Relaxed surfaces of CoRu3 (P63/mmc)

Miller indices refer to the conventional cell with roughly a = 5.2 Å, c = 4.1 Å. A slab's termination, or an adsorbate's site, needn't be the most stable one. Unless it was free, the lattice is the bulk crystal's, which may come from another functional.

A (0001) slab (6 Co and 18 Ru atoms), relaxed in LDA:
24
Lattice="5.2317 0 0 -2.6158 4.5308 0 0 0 24.7613" pbc="T T F"
Ru 1.292 0.746 7.249
Ru 3.94 0.746 7.249
Ru 2.616 3.039 7.249
Co 0 3.021 7.304
Ru 0 1.545 9.261
Co 2.616 1.51 9.275
Ru -1.278 3.758 9.261
Ru 1.278 3.758 9.261
Ru 1.334 0.77 11.34
Ru 3.897 0.77 11.34
Co 0 3.021 11.339
Ru 2.616 2.99 11.34
Ru 0 1.541 13.421
Co 2.616 1.51 13.422
Ru -1.281 3.76 13.421
Ru 1.281 3.76 13.421
Ru 1.338 0.772 15.5
Ru 3.894 0.772 15.5
Co 0 3.021 15.486
Ru 2.616 2.986 15.5
Ru 0 1.492 17.513
Co 2.616 1.51 17.458
Ru -1.324 3.785 17.513
Ru 1.324 3.785 17.513

A (10-10) slab (6 Co and 18 Ru atoms), relaxed in LDA:
24
Lattice="4.1365 0 0 0 5.2317 0 0 0 26.4696" pbc="T T F"
Ru 1.034 1.302 7.287
Ru 1.034 3.93 7.287
Co 3.102 0 8.009
Ru 3.102 2.616 7.957
Ru 1.034 0 9.418
Co 1.034 2.616 9.478
Ru 3.102 1.335 10.186
Ru 3.102 3.897 10.186
Ru 1.034 1.334 11.741
Ru 1.034 3.898 11.741
Ru 3.102 0 12.507
Co 3.102 2.616 12.469
Co 1.034 0 14
Ru 1.034 2.616 13.963
Ru 3.102 1.282 14.729
Ru 3.102 3.95 14.729
Ru 1.034 1.281 16.284
Ru 1.034 3.95 16.284
Co 3.102 0 16.992
Ru 3.102 2.616 17.052
Ru 1.034 0 18.513
Co 1.034 2.616 18.461
Ru 3.102 1.314 19.182
Ru 3.102 3.918 19.182

A (20-21) slab (12 Co and 36 Ru atoms), relaxed in LDA:
48
Lattice="5.2317 0 0 2.6158 9.4325 0 0 0 24.7142" pbc="T T F"
Ru 2.615 4.184 7.303
Ru 3.962 8.894 7.292
Ru 6.5 8.894 7.292
Co 5.231 4.184 7.393
Ru 5.231 1.626 7.541
Ru 3.938 6.307 7.576
Ru 6.526 6.307 7.576
Co 2.615 1.616 7.653
Ru 1.329 3.105 9.182
Ru 3.902 3.105 9.182
Ru 2.616 7.791 9.208
Co 5.232 7.813 9.229
Ru 1.344 0.538 9.526
Ru 3.888 0.538 9.526
Co 2.616 5.259 9.521
Ru 5.232 5.305 9.509
Co 2.616 1.987 11.224
Ru 5.231 1.98 11.217
Ru 3.891 6.714 11.185
Ru 6.573 6.714 11.185
Ru 3.898 4.163 11.55
Co 2.616 8.891 11.536
Ru 5.232 8.906 11.51
Ru 1.334 4.162 11.55
Ru 1.282 0.917 13.164
Ru 3.95 0.917 13.164
Co 2.616 5.622 13.178
Ru 5.232 5.607 13.204
Ru 2.616 3.1 13.497
Co 5.232 3.093 13.49
Ru 3.891 7.799 13.529
Ru 6.573 7.799 13.53
Ru 1.272 4.542 15.188
Ru 3.96 4.542 15.188
Ru 5.231 9.208 15.205
Co 2.616 9.253 15.194
Ru 1.286 1.975 15.532
Ru 3.946 1.975 15.532
Ru 2.616 6.722 15.506
Co 5.232 6.7 15.485
Co 5.232 3.464 17.061
Ru 3.937 8.205 17.138
Ru 6.526 8.206 17.138
Ru 2.616 3.454 17.173
Co 2.616 0.896 17.321
Ru 5.233 0.896 17.411
Ru 3.963 5.618 17.422
Ru 6.501 5.618 17.422

A (10-11) slab (8 Co and 24 Ru atoms), relaxed in LDA:
32
Lattice="5.2317 0 0 2.6158 6.135 0 0 0 26.1303" pbc="T T F"
Co 5.232 1.546 7.409
Ru 2.616 1.561 7.35
Ru 3.939 3.479 8.264
Ru 6.525 3.479 8.264
Ru 3.942 6.02 8.711
Ru 6.521 6.02 8.711
Ru 5.232 1.854 9.733
Co 2.616 1.82 9.75
Ru 2.616 4.302 10.291
Co 5.232 4.335 10.289
Ru 1.339 0.119 11.277
Ru 3.893 0.119 11.277
Ru 1.337 2.653 11.787
Ru 3.895 2.653 11.787
Co 2.616 4.609 12.83
Ru 5.232 4.627 12.802
Co 2.616 0.97 13.301
Ru 5.232 0.951 13.328
Ru 1.337 2.925 14.343
Ru 3.895 2.925 14.343
Ru 3.893 5.459 14.854
Ru 6.571 5.459 14.854
Co 5.232 1.243 15.841
Ru 2.616 1.276 15.839
Ru 5.232 3.725 16.398
Co 2.616 3.758 16.38
Ru 3.905 5.694 17.419
Ru 6.558 5.694 17.419
Ru 1.293 2.099 17.866
Ru 3.939 2.099 17.866
Co 5.232 4.032 18.722
Ru 2.616 4.017 18.78
